Relaxed point defects in GaAlN2 (P3m1)

Each is one defect in a periodic cell, named by the atoms that it adds and removes. Nearby atoms may have rearranged, and its site needn't be the most stable one. Unless it was free, the lattice is the bulk crystal's, which may come from another functional.

One N vacancy (Al16Ga16N31, charge +3), loosely relaxed in r2SCAN:
63
Lattice="1.5717 8.1668 -5.0931 1.5717 8.1668 5.0931 7.8585 -2.7223 -5.0931" pbc="T T T"
Al 9.433 7.262 -8.236
Al 7.85 4.548 -7.659
N 6.28 1.822 -5.768
N 4.716 4.537 -5.76
N 7.847 4.544 -5.761
N 6.287 7.247 -5.762
N 3.146 7.251 -5.768
N 7.873 9.981 -5.762
N 7.858 -0.907 -5.691
Ga 4.746 2.739 -5.084
Ga 7.846 2.684 -5.083
Ga 6.271 5.436 -5.072
Ga 3.174 5.464 -5.084
Ga 4.676 8.175 -5.083
Ga 9.429 10.895 -5.07
Ga 7.56 8.335 -4.963
N 6.275 0.007 -3.147
N 4.718 2.719 -3.13
N 7.858 2.72 -3.131
N 3.142 5.449 -3.13
N 6.282 5.442 -3.128
N 9.427 5.447 -3.106
N 1.571 8.154 -3.147
N 4.713 8.168 -3.131
N 7.859 8.165 -3.107
N 3.159 10.898 -3.147
N 6.285 10.889 -3.131
N 9.431 10.899 -3.123
N 7.86 13.613 -3.125
Al 4.719 -0.919 -2.566
Al 6.291 1.815 -2.567
Al 4.711 4.535 -2.56
Al 3.145 7.264 -2.567
Al 4.718 9.979 -2.569
Al 6.289 12.706 -2.557
Al 3.178 1.792 -2.54
Al 7.818 4.519 -2.539
Al 1.569 4.579 -2.54
Al 6.251 7.234 -2.539
Al 9.429 7.259 -2.525
Al 7.859 10.021 -2.548
N 3.161 1.811 -0.665
N 4.727 4.545 -0.674
N 7.844 4.522 -0.665
N 1.577 4.555 -0.666
N 3.149 7.273 -0.67
N 6.266 7.255 -0.666
N 4.709 9.97 -0.669
N 3.131 12.705 -0.669
Ga 1.624 2.753 -0.052
Ga 7.801 8.189 -0.053
Ga 4.701 2.76 0.007
Ga 3.168 5.415 0.007
Ga 6.287 5.445 0.013
Ga 4.719 8.163 0.023
Ga 1.567 7.825 0.131
Ga 3.433 11.057 0.13
N 3.141 5.444 1.962
N 4.723 8.163 1.971
N 3.142 10.889 1.989
Al 1.57 4.541 2.525
Al 3.177 7.241 2.545
Ga 1.562 8.107 5.041

One N vacancy (Al16Ga16N31, charge -3), loosely relaxed in r2SCAN:
63
Lattice="1.5717 8.1668 -5.0931 1.5717 8.1668 5.0931 7.8585 -2.7223 -5.0931" pbc="T T T"
N 9.424 5.508 -8.204
Al 7.881 4.572 -7.619
Al 9.427 7.383 -7.558
N 7.851 -0.901 -5.801
N 6.345 1.853 -5.779
N 6.146 7.249 -5.801
N 4.733 4.539 -5.746
N 7.901 4.568 -5.742
N 3.111 7.243 -5.714
N 7.85 9.942 -5.748
Ga 7.978 7.893 -5.271
Ga 4.769 2.728 -5.087
Ga 7.896 2.767 -5.088
Ga 6.325 5.473 -5.104
Ga 4.677 8.173 -5.084
Ga 9.432 10.823 -5.093
Ga 6.294 10.855 -5.102
Ga 9.44 5.783 -4.975
N 6.235 0.027 -3.229
N 3.189 10.917 -3.22
N 4.728 2.734 -3.117
N 7.858 2.707 -3.114
N 6.29 5.441 -3.12
N 3.151 5.47 -3.114
N 4.702 8.173 -3.124
N 7.832 8.195 -3.096
N 6.299 10.906 -3.143
N 9.443 10.915 -3.128
N 7.856 13.613 -3.12
Al 4.703 -0.892 -2.571
Al 3.126 1.826 -2.582
Al 1.576 4.539 -2.571
Al 9.425 7.247 -2.646
Al 6.293 7.275 -2.568
Al 4.724 9.992 -2.563
Al 7.87 9.984 -2.575
Al 6.29 1.785 -2.539
Al 4.712 4.548 -2.546
Al 7.852 4.513 -2.512
Al 3.116 7.299 -2.525
Al 3.144 12.678 -2.53
Al 6.294 12.702 -2.541
N 3.142 1.807 -0.69
N 4.7 4.529 -0.658
N 1.578 4.564 -0.681
N 6.265 7.23 -0.678
N 3.107 7.263 -0.654
N 4.873 9.962 -0.702
N 7.829 4.505 -0.621
N 3.157 12.647 -0.645
Ga 3.026 10.597 -0.174
Ga 1.566 2.736 -0.061
Ga 7.848 8.184 -0.072
Ga 6.272 5.433 0.013
Ga 3.127 5.469 0.009
Ga 9.404 5.468 -0.001
Ga 4.682 8.177 -0.02
Ga 4.706 13.579 0.015
N 3.153 5.436 1.985
N 4.69 8.168 1.953
N 3.16 10.918 1.989
N 1.561 8.087 2.134
Al 3.135 7.244 2.581

One N vacancy (Al16Ga16N31, charge +1), loosely relaxed in r2SCAN:
63
Lattice="1.5717 8.1668 -5.0931 1.5717 8.1668 5.0931 7.8585 -2.7223 -5.0931" pbc="T T T"
Al 9.43 7.259 -7.872
Al 7.85 4.54 -7.646
N 6.276 1.835 -5.759
N 4.712 4.536 -5.763
N 7.871 4.571 -5.754
N 3.154 7.241 -5.759
N 6.322 7.254 -5.756
N 7.878 9.958 -5.758
N 7.859 -0.907 -5.734
Ga 7.862 2.736 -5.091
Ga 6.277 5.44 -5.087
Ga 9.432 5.484 -5.081
Ga 7.894 8.149 -5.082
Ga 4.728 8.163 -5.091
Ga 6.288 10.879 -5.09
Ga 9.43 10.895 -5.086
N 6.284 0.004 -3.129
N 4.713 2.72 -3.126
N 7.859 2.726 -3.13
N 3.139 5.444 -3.126
N 6.282 5.442 -3.128
N 1.572 8.162 -3.128
N 4.717 8.166 -3.131
N 7.868 8.164 -3.122
N 3.148 10.892 -3.127
N 6.282 10.884 -3.128
N 9.429 10.898 -3.125
N 7.858 13.612 -3.129
Al 4.714 -0.915 -2.554
Al 3.148 1.809 -2.557
Al 6.288 1.823 -2.558
Al 1.568 4.545 -2.557
Al 4.711 4.536 -2.553
Al 7.851 4.538 -2.56
Al 3.151 7.257 -2.558
Al 6.283 7.254 -2.56
Al 4.718 9.974 -2.554
Al 7.858 9.991 -2.558
Al 6.283 12.701 -2.561
Al 9.43 7.261 -2.531
N 3.147 1.808 -0.668
N 1.568 4.544 -0.667
N 4.714 4.537 -0.66
N 7.859 4.535 -0.669
N 3.132 7.288 -0.664
N 6.285 7.261 -0.669
N 4.678 9.979 -0.661
N 3.122 12.674 -0.662
Ga 1.587 2.732 -0.024
Ga 6.287 5.445 0
Ga 3.135 5.451 0.003
Ga 4.72 8.164 0.007
Ga 7.846 8.182 -0.026
Ga 3.103 10.867 0.014
Ga 6.269 10.897 0.004
Ga 4.713 13.592 0.004
N 3.137 5.443 1.965
N 1.574 8.179 1.972
N 4.722 8.163 1.968
N 3.135 10.884 1.973
Al 1.567 4.544 2.538
Al 3.151 7.254 2.534
Ga 1.578 8.149 5.068

One N vacancy (Al16Ga16N31, charge -1), loosely relaxed in r2SCAN:
63
Lattice="1.5717 8.1668 -5.0931 1.5717 8.1668 5.0931 7.8585 -2.7223 -5.0931" pbc="T T T"
N 9.43 5.494 -8.192
Al 7.863 4.545 -7.64
Al 6.295 7.26 -7.639
Al 9.575 7.344 -7.647
N 7.868 -0.901 -5.762
N 4.705 4.531 -5.76
N 7.81 4.49 -5.766
N 6.221 7.241 -5.765
N 6.297 1.803 -5.742
N 3.138 7.275 -5.744
N 7.897 9.842 -5.72
Ga 7.851 -2.711 -5.088
Ga 6.292 -0.012 -5.088
Ga 4.733 2.726 -5.081
Ga 7.866 2.706 -5.094
Ga 6.272 5.435 -5.094
Ga 3.155 5.459 -5.082
Ga 4.704 8.182 -5.095
Ga 6.315 10.84 -5.109
Ga 9.433 10.849 -5.097
Ga 9.223 5.629 -5.017
Ga 7.916 7.895 -5.018
N 3.244 10.948 -3.241
N 6.328 -0.024 -3.099
N 4.734 2.718 -3.112
N 7.858 2.712 -3.121
N 6.283 5.442 -3.114
N 3.15 5.465 -3.112
N 4.707 8.172 -3.121
N 6.317 10.897 -3.144
N 9.433 10.897 -3.138
N 7.861 13.613 -3.118
N 9.422 5.411 -3.038
N 7.826 8.178 -3.039
Al 3.124 1.818 -2.617
Al 1.566 4.52 -2.616
Al 9.416 7.252 -2.57
Al 4.753 9.993 -2.573
Al 6.291 12.707 -2.56
Al 6.305 1.779 -2.52
Al 4.713 4.536 -2.544
Al 7.85 4.523 -2.523
Al 3.121 7.294 -2.521
Al 6.271 7.259 -2.524
Al 7.867 9.983 -2.543
N 3.161 1.81 -0.722
N 4.704 4.531 -0.654
N 1.577 4.555 -0.721
N 4.784 9.983 -0.691
N 3.179 12.763 -0.69
N 7.837 4.523 -0.633
N 6.264 7.249 -0.634
N 3.041 7.364 -0.628
Ga 3.041 10.83 -0.292
Ga 1.606 2.743 -0.073
Ga 6.272 5.437 0.022
Ga 3.115 5.495 -0.017
Ga 4.681 8.19 -0.004
N 3.166 5.467 1.949
N 3.111 10.872 1.855
N 4.722 8.165 1.955
Al 1.601 4.566 2.521
Al 3.148 7.266 2.549

One N vacancy (Al16Ga16N31, charge +2, atomic moments summing to 0.5 μB), loosely relaxed in r2SCAN:
63
Lattice="1.5717 8.1668 -5.0931 1.5717 8.1668 5.0931 7.8585 -2.7223 -5.0931" pbc="T T T"
Al 9.431 7.26 -8.081
Al 7.848 4.543 -7.652
N 6.279 1.832 -5.763
N 4.713 4.536 -5.762
N 7.859 4.559 -5.758
N 3.153 7.245 -5.762
N 6.306 7.25 -5.759
N 7.876 9.969 -5.76
N 7.858 -0.907 -5.706
Ga 4.719 2.737 -5.084
Ga 7.857 2.715 -5.087
Ga 3.158 5.441 -5.084
Ga 6.272 5.437 -5.08
Ga 4.708 8.17 -5.086
Ga 9.428 10.897 -5.079
Ga 7.749 8.229 -5.025
N 6.275 0.007 -3.139
N 4.715 2.72 -3.126
N 7.859 2.722 -3.131
N 3.141 5.446 -3.126
N 6.282 5.442 -3.128
N 9.43 5.451 -3.106
N 1.572 8.154 -3.139
N 4.714 8.168 -3.13
N 7.864 8.164 -3.106
N 3.156 10.896 -3.138
N 6.283 10.886 -3.129
N 9.43 10.898 -3.124
N 7.859 13.612 -3.127
Al 4.715 -0.918 -2.559
Al 6.29 1.821 -2.562
Al 4.712 4.535 -2.555
Al 7.835 4.528 -2.552
Al 6.266 7.244 -2.552
Al 3.149 7.259 -2.562
Al 4.719 9.976 -2.56
Al 7.857 10.007 -2.553
Al 6.285 12.704 -2.559
Al 3.163 1.801 -2.548
Al 1.569 4.561 -2.549
Al 9.43 7.26 -2.523
N 3.154 1.809 -0.666
N 4.719 4.54 -0.664
N 7.851 4.529 -0.669
N 1.572 4.55 -0.667
N 3.14 7.281 -0.666
N 6.276 7.258 -0.669
N 4.695 9.974 -0.664
N 3.127 12.691 -0.664
Ga 1.607 2.743 -0.041
Ga 4.71 2.732 0.006
Ga 3.148 5.436 0.006
Ga 6.287 5.445 0.006
Ga 4.72 8.162 0.015
Ga 7.821 8.189 -0.044
Ga 1.57 8.042 0.069
Ga 3.25 10.952 0.069
N 3.139 5.444 1.964
N 4.721 8.163 1.97
N 3.138 10.886 1.988
Al 1.569 4.544 2.533
Al 3.164 7.246 2.541
Ga 1.571 8.125 5.05

One N vacancy (Al16Ga16N31, charge -2, atomic moments summing to 0.6 μB), loosely relaxed in r2SCAN:
63
Lattice="1.5717 8.1668 -5.0931 1.5717 8.1668 5.0931 7.8585 -2.7223 -5.0931" pbc="T T T"
Al 7.864 4.53 -7.652
Al 6.311 7.262 -7.628
Al 9.543 7.258 -7.593
N 7.863 -0.91 -5.78
N 7.787 4.444 -5.786
N 4.716 4.542 -5.755
N 3.172 7.286 -5.767
N 6.279 7.265 -5.753
N 6.274 1.793 -5.733
N 7.871 9.896 -5.736
Ga 4.708 2.728 -5.082
Ga 7.851 2.69 -5.089
Ga 3.169 5.478 -5.085
Ga 6.299 5.451 -5.103
Ga 9.226 5.653 -5.141
Ga 4.737 8.179 -5.09
Ga 6.309 10.853 -5.095
Ga 9.429 10.853 -5.106
Ga 8.047 7.94 -5.013
N 1.569 8.156 -3.172
N 3.206 10.926 -3.218
N 6.333 -0.031 -3.106
N 4.739 2.718 -3.113
N 7.859 2.71 -3.124
N 6.286 5.447 -3.12
N 3.155 5.459 -3.113
N 4.705 8.175 -3.115
N 6.299 10.899 -3.125
N 9.427 10.881 -3.141
N 7.861 13.612 -3.121
N 7.814 8.184 -3.011
Al 3.139 1.82 -2.586
Al 1.57 4.522 -2.591
Al 7.864 4.53 -2.551
Al 9.422 7.257 -2.602
Al 6.289 12.71 -2.553
Al 6.307 1.776 -2.526
Al 4.72 4.535 -2.548
Al 3.12 7.286 -2.532
Al 6.271 7.264 -2.524
Al 4.72 9.996 -2.546
Al 7.856 9.979 -2.534
N 3.166 1.81 -0.694
N 1.572 4.547 -0.698
N 4.702 4.532 -0.659
N 7.828 4.529 -0.661
N 4.72 10.009 -0.662
N 3.196 12.815 -0.693
N 3.069 7.326 -0.642
N 6.253 7.251 -0.633
Ga 2.934 10.892 -0.218
Ga 1.591 2.725 -0.058
Ga 6.27 5.439 0.016
Ga 3.116 5.485 -0.013
Ga 7.864 8.141 0.003
Ga 4.671 8.2 -0.002
N 3.164 5.457 1.948
N 3.152 10.885 1.944
N 1.573 8.136 2.011
N 4.734 8.168 1.96
Al 1.593 4.552 2.529
Al 3.15 7.27 2.528
Ga 1.572 8.161 5.057

One N vacancy (Al16Ga16N31, charge -4, atomic moments summing to 0.6 μB), loosely relaxed in r2SCAN:
63
Lattice="1.5717 8.1668 -5.0931 1.5717 8.1668 5.0931 7.8585 -2.7223 -5.0931" pbc="T T T"
N 9.422 5.464 -8.251
Al 7.88 4.558 -7.628
Al 9.427 7.319 -7.492
N 7.847 -0.91 -5.822
N 6.325 1.837 -5.767
N 7.865 4.509 -5.759
N 6.185 7.265 -5.786
N 7.825 9.995 -5.756
N 4.742 4.55 -5.738
N 3.14 7.265 -5.734
Ga 8.092 7.936 -5.261
Ga 4.752 2.731 -5.085
Ga 7.88 2.74 -5.083
Ga 3.151 5.443 -5.081
Ga 6.35 5.485 -5.107
Ga 9.435 5.786 -5.092
Ga 4.704 8.176 -5.081
Ga 9.43 10.821 -5.104
Ga 6.287 10.869 -5.089
N 6.25 0.013 -3.22
N 3.173 10.907 -3.211
N 4.734 2.73 -3.118
N 7.856 2.703 -3.115
N 6.288 5.444 -3.119
N 3.156 5.468 -3.115
N 4.698 8.176 -3.119
N 7.812 8.198 -3.057
N 6.289 10.909 -3.128
N 9.437 10.9 -3.132
N 7.855 13.61 -3.12
Al 9.425 7.249 -2.694
Al 4.719 -0.892 -2.556
Al 3.135 1.827 -2.569
Al 1.579 4.537 -2.564
Al 6.286 7.277 -2.556
Al 7.861 9.978 -2.562
Al 6.294 1.777 -2.533
Al 4.714 4.543 -2.546
Al 7.859 4.515 -2.527
Al 3.115 7.295 -2.525
Al 4.704 9.995 -2.542
Al 3.14 12.676 -2.526
Al 6.293 12.706 -2.53
N 3.148 1.809 -0.677
N 4.697 4.529 -0.66
N 1.574 4.556 -0.672
N 3.137 7.221 -0.661
N 6.252 7.233 -0.667
N 4.838 9.983 -0.685
N 3.186 12.725 -0.657
N 7.821 4.512 -0.638
Ga 2.918 10.653 -0.156
Ga 1.555 2.72 -0.059
Ga 7.849 8.167 -0.068
Ga 6.268 5.435 0.01
Ga 3.129 5.455 0.013
Ga 9.409 5.457 -0.029
Ga 4.666 8.193 -0.017
N 3.156 5.432 1.983
N 4.701 8.169 1.958
N 3.183 10.923 2.035
N 1.563 8.085 2.098
Al 3.134 7.251 2.564

One Ga vacancy (Al16Ga15N32, charge -3), relaxed in r2SCAN:
63
Lattice="1.5717 8.1668 -5.0931 1.5717 8.1668 5.0931 7.8585 -2.7223 -5.0931" pbc="T T T"
N 9.424 5.444 -8.018
Al 7.89 4.559 -7.672
Al 9.43 7.217 -7.677
N 7.864 -0.768 -5.818
N 6.26 1.822 -5.758
N 4.705 4.516 -5.758
N 7.825 4.522 -5.751
N 3.265 7.2 -5.818
N 6.31 7.262 -5.761
N 9.44 7.29 -5.754
N 7.851 9.963 -5.757
Ga 9.427 5.446 -5.158
Ga 4.712 2.724 -5.092
Ga 7.848 2.71 -5.107
Ga 6.268 5.447 -5.106
Ga 4.669 8.153 -5.112
Ga 7.865 8.165 -5.094
Ga 9.44 10.944 -5.11
N 9.428 5.447 -3.175
N 6.283 0.007 -3.13
N 4.719 2.728 -3.122
N 7.86 2.711 -3.147
N 3.144 5.443 -3.13
N 6.274 5.457 -3.147
N 4.723 8.173 -3.129
N 7.849 8.167 -3.14
N 3.151 10.897 -3.129
N 6.286 10.892 -3.132
N 9.424 10.88 -3.125
N 7.844 13.616 -3.125
Al 4.716 -0.905 -2.553
Al 3.143 1.817 -2.55
Al 1.571 4.542 -2.553
Al 3.103 7.286 -2.584
Al 6.285 7.262 -2.559
Al 4.707 9.98 -2.566
Al 7.862 9.975 -2.551
Al 6.279 12.715 -2.551
Al 6.296 1.813 -2.55
Al 7.868 4.547 -2.526
Al 4.714 4.551 -2.549
Al 9.432 7.245 -2.519
N 3.153 1.824 -0.667
N 4.693 4.544 -0.663
N 7.734 4.469 -0.73
N 1.584 4.562 -0.668
N 3.172 7.258 -0.661
N 6.284 7.262 -0.671
N 4.715 9.984 -0.674
N 3.142 12.705 -0.672
Ga 1.533 2.695 -0.02
Ga 4.721 2.729 -0.013
Ga 6.337 5.429 -0.017
Ga 3.143 5.457 0
Ga 7.901 8.124 -0.017
Ga 4.725 8.165 -0.005
Ga 3.144 10.903 -0.005
Ga 4.697 13.675 -0.018
N 3.161 10.895 1.95
N 3.136 5.441 1.954
N 4.726 8.183 1.95
Al 1.569 4.539 2.533
Al 3.128 7.274 2.574

One Ga vacancy (Al16Ga15N32, charge -2, atomic moments summing to 0.7 μB), loosely relaxed in r2SCAN:
63
Lattice="1.5717 8.1668 -5.0931 1.5717 8.1668 5.0931 7.8585 -2.7223 -5.0931" pbc="T T T"
N 9.429 5.447 -8.039
Al 7.893 4.56 -7.676
Al 9.429 7.217 -7.667
N 7.872 -0.765 -5.829
N 6.271 1.81 -5.759
N 4.698 4.532 -5.758
N 7.824 4.521 -5.756
N 3.263 7.208 -5.828
N 6.293 7.264 -5.761
N 7.854 9.971 -5.756
N 9.433 7.288 -5.749
Ga 9.423 5.443 -5.165
Ga 7.851 2.715 -5.103
Ga 6.273 5.446 -5.103
Ga 4.686 8.173 -5.094
Ga 7.86 8.169 -5.094
Ga 9.44 10.938 -5.103
N 9.423 5.446 -3.179
N 6.285 0.006 -3.127
N 4.72 2.728 -3.125
N 7.86 2.713 -3.147
N 3.146 5.444 -3.127
N 6.278 5.455 -3.146
N 4.72 8.172 -3.126
N 7.849 8.167 -3.136
N 3.148 10.896 -3.126
N 6.284 10.891 -3.128
N 9.424 10.881 -3.127
N 7.846 13.614 -3.127
Al 4.717 -0.908 -2.556
Al 3.145 1.819 -2.552
Al 6.296 1.816 -2.55
Al 1.57 4.545 -2.556
Al 9.433 7.242 -2.561
Al 3.103 7.285 -2.575
Al 6.283 7.258 -2.557
Al 4.707 9.98 -2.558
Al 7.861 9.977 -2.557
Al 6.281 12.714 -2.556
Al 4.718 4.549 -2.55
Al 7.868 4.545 -2.544
N 3.156 1.825 -0.666
N 1.578 4.548 -0.667
N 4.702 4.543 -0.663
N 7.752 4.477 -0.73
N 3.168 7.252 -0.656
N 6.284 7.259 -0.669
N 4.714 9.983 -0.668
N 3.14 12.705 -0.669
Ga 1.561 2.701 -0.002
Ga 4.726 2.731 -0.006
Ga 6.333 5.431 -0.01
Ga 3.145 5.45 0
Ga 7.879 8.122 0
Ga 4.722 8.163 -0.004
Ga 3.141 10.9 -0.004
Ga 6.283 10.89 0.002
Ga 4.683 13.657 0
N 3.135 5.442 1.958
N 4.724 8.181 1.955
N 3.158 10.896 1.954
Al 1.566 4.539 2.536
Al 3.124 7.277 2.531

One Al vacancy (Al15Ga16N32, charge -3), relaxed in r2SCAN:
63
Lattice="1.5717 8.1668 -5.0931 1.5717 8.1668 5.0931 7.8585 -2.7223 -5.0931" pbc="T T T"
Ga 9.423 5.462 -10.131
Al 7.878 4.536 -7.663
N 7.859 -0.905 -5.785
N 6.294 1.819 -5.768
N 4.71 4.536 -5.764
N 7.847 4.528 -5.762
N 3.148 7.266 -5.768
N 6.27 7.256 -5.761
N 7.854 9.993 -5.764
N 9.434 7.264 -5.53
Ga 4.726 2.715 -5.086
Ga 7.86 2.716 -5.096
Ga 6.29 5.448 -5.108
Ga 3.141 5.461 -5.087
Ga 9.429 5.47 -5.134
Ga 4.708 8.174 -5.097
Ga 7.878 8.156 -5.133
Ga 6.282 10.881 -5.083
Ga 9.428 10.891 -5.091
Ga 6.296 -0.01 -5.038
N 6.072 0.115 -3.2
N 1.562 7.926 -3.2
N 3.358 11.015 -3.206
N 7.858 2.728 -3.131
N 4.716 2.764 -3.127
N 3.178 5.428 -3.128
N 6.288 5.447 -3.136
N 9.416 5.419 -3.117
N 4.718 8.166 -3.131
N 7.828 8.169 -3.116
N 9.412 10.848 -3.131
N 6.326 10.885 -3.124
N 7.845 13.606 -3.125
Al 4.721 -0.887 -2.57
Al 3.156 1.823 -2.564
Al 6.284 1.785 -2.569
Al 1.583 4.548 -2.564
Al 7.859 4.533 -2.556
Al 3.114 7.275 -2.57
Al 6.282 7.265 -2.556
Al 9.431 7.262 -2.608
Al 4.697 10.001 -2.568
Al 7.86 9.962 -2.55
Al 6.275 12.7 -2.563
Al 4.721 4.543 -2.547
N 3.156 1.81 -0.684
N 4.71 4.536 -0.655
N 7.839 4.536 -0.679
N 1.572 4.554 -0.685
N 6.274 7.247 -0.68
N 3.15 7.253 -0.672
N 4.733 9.981 -0.665
N 3.15 12.722 -0.665
Ga 1.562 2.72 0.045
Ga 3.132 5.448 0.01
Ga 6.288 5.447 0.007
Ga 4.714 8.168 0.002
Ga 3.127 10.881 -0.031
N 3.157 5.484 1.969
N 4.67 8.175 1.962
N 3.174 10.909 1.979
Al 1.577 4.515 2.526
Al 3.127 7.275 2.543

One Al vacancy (Al15Ga16N32, charge -2, atomic moments summing to 0.7 μB), loosely relaxed in r2SCAN:
63
Lattice="1.5717 8.1668 -5.0931 1.5717 8.1668 5.0931 7.8585 -2.7223 -5.0931" pbc="T T T"
Ga 9.424 5.461 -10.119
Al 7.869 4.534 -7.665
N 7.859 -0.905 -5.758
N 6.292 1.813 -5.771
N 4.707 4.534 -5.768
N 7.842 4.528 -5.763
N 3.142 7.268 -5.771
N 6.269 7.253 -5.763
N 7.857 9.997 -5.767
N 9.432 7.264 -5.501
Ga 4.729 2.715 -5.091
Ga 7.858 2.709 -5.1
Ga 6.28 5.443 -5.107
Ga 3.143 5.463 -5.092
Ga 4.701 8.176 -5.1
Ga 7.829 8.184 -5.133
Ga 6.279 10.887 -5.089
Ga 9.428 10.9 -5.091
Ga 6.296 -0.01 -5.027
N 6.08 0.114 -3.181
N 1.566 7.933 -3.181
N 3.348 11.009 -3.182
N 7.859 2.733 -3.136
N 4.71 2.76 -3.133
N 3.172 5.424 -3.133
N 6.288 5.447 -3.139
N 9.417 5.445 -3.135
N 4.724 8.165 -3.136
N 7.85 8.158 -3.134
N 6.325 10.881 -3.131
N 9.414 10.853 -3.134
N 7.844 13.605 -3.129
Al 4.715 -0.894 -2.571
Al 3.154 1.818 -2.565
Al 6.282 1.799 -2.572
Al 1.579 4.548 -2.566
Al 4.72 4.542 -2.552
Al 7.856 4.537 -2.559
Al 3.127 7.266 -2.572
Al 6.284 7.26 -2.559
Al 9.433 7.263 -2.558
Al 4.707 9.996 -2.57
Al 7.864 9.965 -2.555
Al 6.274 12.699 -2.568
N 3.15 1.813 -0.685
N 1.572 4.548 -0.685
N 4.714 4.539 -0.661
N 7.846 4.541 -0.682
N 3.155 7.255 -0.674
N 6.282 7.251 -0.682
N 4.732 9.976 -0.667
N 3.146 12.725 -0.668
Ga 3.136 5.443 0.004
Ga 6.291 5.449 0.003
Ga 1.57 8.137 -0.041
Ga 4.722 8.163 0.003
Ga 3.173 10.909 -0.033
Ga 1.562 2.719 0.062
N 3.154 5.485 1.962
N 4.675 8.174 1.959
N 3.154 10.897 1.961
Al 1.578 4.526 2.523
Al 3.131 7.276 2.537

One interstitial N atom (Al16Ga16N33, charge +1, atomic moments summing to 1.4 μB), loosely relaxed in r2SCAN:
65
Lattice="1.5717 8.1668 -5.0931 1.5717 8.1668 5.0931 7.8585 -2.7223 -5.0931" pbc="T T T"
N 8.98 5.182 -8.613
Al 7.604 4.395 -7.61
Al 9.513 7.54 -7.53
N 7.88 -0.886 -5.784
N 6.291 1.817 -5.755
N 4.714 4.548 -5.756
N 7.867 4.548 -5.774
N 3.169 7.274 -5.786
N 6.3 7.269 -5.764
N 7.853 9.981 -5.769
N 9.453 7.317 -5.693
Ga 6.313 0.002 -5.087
Ga 4.726 2.735 -5.095
Ga 7.871 2.713 -5.101
Ga 3.154 5.475 -5.087
Ga 6.28 5.467 -5.101
Ga 4.733 8.182 -5.092
Ga 7.847 8.186 -5.076
Ga 6.297 10.9 -5.088
Ga 9.418 10.884 -5.109
N 7.861 2.719 -3.152
N 6.281 5.457 -3.152
N 6.322 0.007 -3.119
N 4.724 2.733 -3.134
N 3.162 5.479 -3.119
N 4.832 8.187 -3.126
N 7.886 8.162 -3.129
N 9.396 10.827 -3.138
N 6.308 10.907 -3.124
N 3.217 10.989 -3.125
N 7.786 13.622 -3.138
N 2.088 8.472 -2.858
Al 6.281 1.84 -2.561
Al 4.73 4.528 -2.561
Al 7.834 4.529 -2.635
Al 1.582 4.56 -2.55
Al 9.466 7.295 -2.594
Al 4.748 10.005 -2.551
Al 4.736 -0.9 -2.549
Al 3.167 1.833 -2.535
Al 6.36 7.253 -2.548
Al 7.838 9.944 -2.547
Al 6.241 12.714 -2.548
Al 3.422 7.199 -2.438
N 7.78 4.497 -0.77
N 4.707 4.54 -0.676
N 1.582 4.551 -0.671
N 6.317 7.26 -0.656
N 4.727 9.994 -0.666
N 3.155 12.738 -0.657
N 3.153 1.826 -0.648
N 3.199 7.258 -0.6
Ga 9.378 5.419 -0.352
Ga 1.589 2.738 0.002
Ga 3.149 5.432 0.017
Ga 6.272 5.443 -0.016
Ga 1.598 8.187 -0.029
Ga 4.769 8.197 0.03
Ga 3.193 10.929 0.032
N 3.15 5.479 1.964
N 1.584 8.179 1.962
N 4.756 8.198 1.974
N 3.186 10.916 1.976
Al 1.599 4.613 2.544
Al 3.188 7.281 2.499

One interstitial N atom (Al16Ga16N33, charge +3), loosely relaxed in r2SCAN:
65
Lattice="1.5717 8.1668 -5.0931 1.5717 8.1668 5.0931 7.8585 -2.7223 -5.0931" pbc="T T T"
N 9.042 5.234 -8.419
Al 7.501 4.335 -7.535
Al 9.477 7.704 -7.494
N 7.872 -0.873 -5.783
N 6.298 1.821 -5.769
N 7.863 4.545 -5.752
N 4.721 4.552 -5.769
N 3.176 7.261 -5.783
N 6.298 7.265 -5.764
N 7.864 9.985 -5.772
N 9.45 7.287 -5.715
Ga 6.295 0.015 -5.097
Ga 4.731 2.737 -5.107
Ga 7.868 2.698 -5.081
Ga 3.155 5.45 -5.098
Ga 6.266 5.471 -5.082
Ga 4.739 8.188 -5.115
Ga 7.825 8.191 -5.083
Ga 9.429 10.876 -5.115
N 4.716 2.73 -3.151
N 6.305 0.023 -3.129
N 7.858 2.716 -3.138
N 3.166 5.457 -3.13
N 6.277 5.456 -3.139
N 4.799 8.184 -3.141
N 7.883 8.171 -3.146
N 6.307 10.904 -3.135
N 9.419 10.851 -3.144
N 3.197 10.961 -3.142
N 7.816 13.627 -3.144
N 2.071 8.464 -2.79
Al 3.163 1.831 -2.552
Al 6.259 1.858 -2.567
Al 4.734 4.502 -2.567
Al 7.824 4.522 -2.626
Al 6.368 7.252 -2.554
Al 9.463 7.314 -2.605
Al 7.836 9.947 -2.558
Al 4.754 10.009 -2.551
Al 6.241 12.707 -2.559
Al 4.729 -0.891 -2.549
Al 1.588 4.548 -2.548
Al 3.544 7.086 -2.404
N 3.157 1.826 -0.661
N 4.717 4.548 -0.679
N 7.82 4.52 -0.718
N 1.578 4.55 -0.67
N 6.303 7.269 -0.666
N 4.73 9.995 -0.673
N 3.155 12.72 -0.668
N 3.172 7.269 -0.624
Ga 9.42 5.444 -0.53
Ga 1.599 2.738 -0.023
Ga 4.726 2.734 -0.002
Ga 3.144 5.41 0.009
Ga 6.27 5.458 -0.021
Ga 1.572 8.171 0.023
Ga 4.768 8.215 0.03
Ga 3.207 10.919 0.032
N 3.156 5.472 1.946
N 1.583 8.179 1.998
N 4.748 8.189 1.963
N 3.175 10.914 1.964
Al 1.602 4.62 2.537
Al 3.202 7.269 2.488
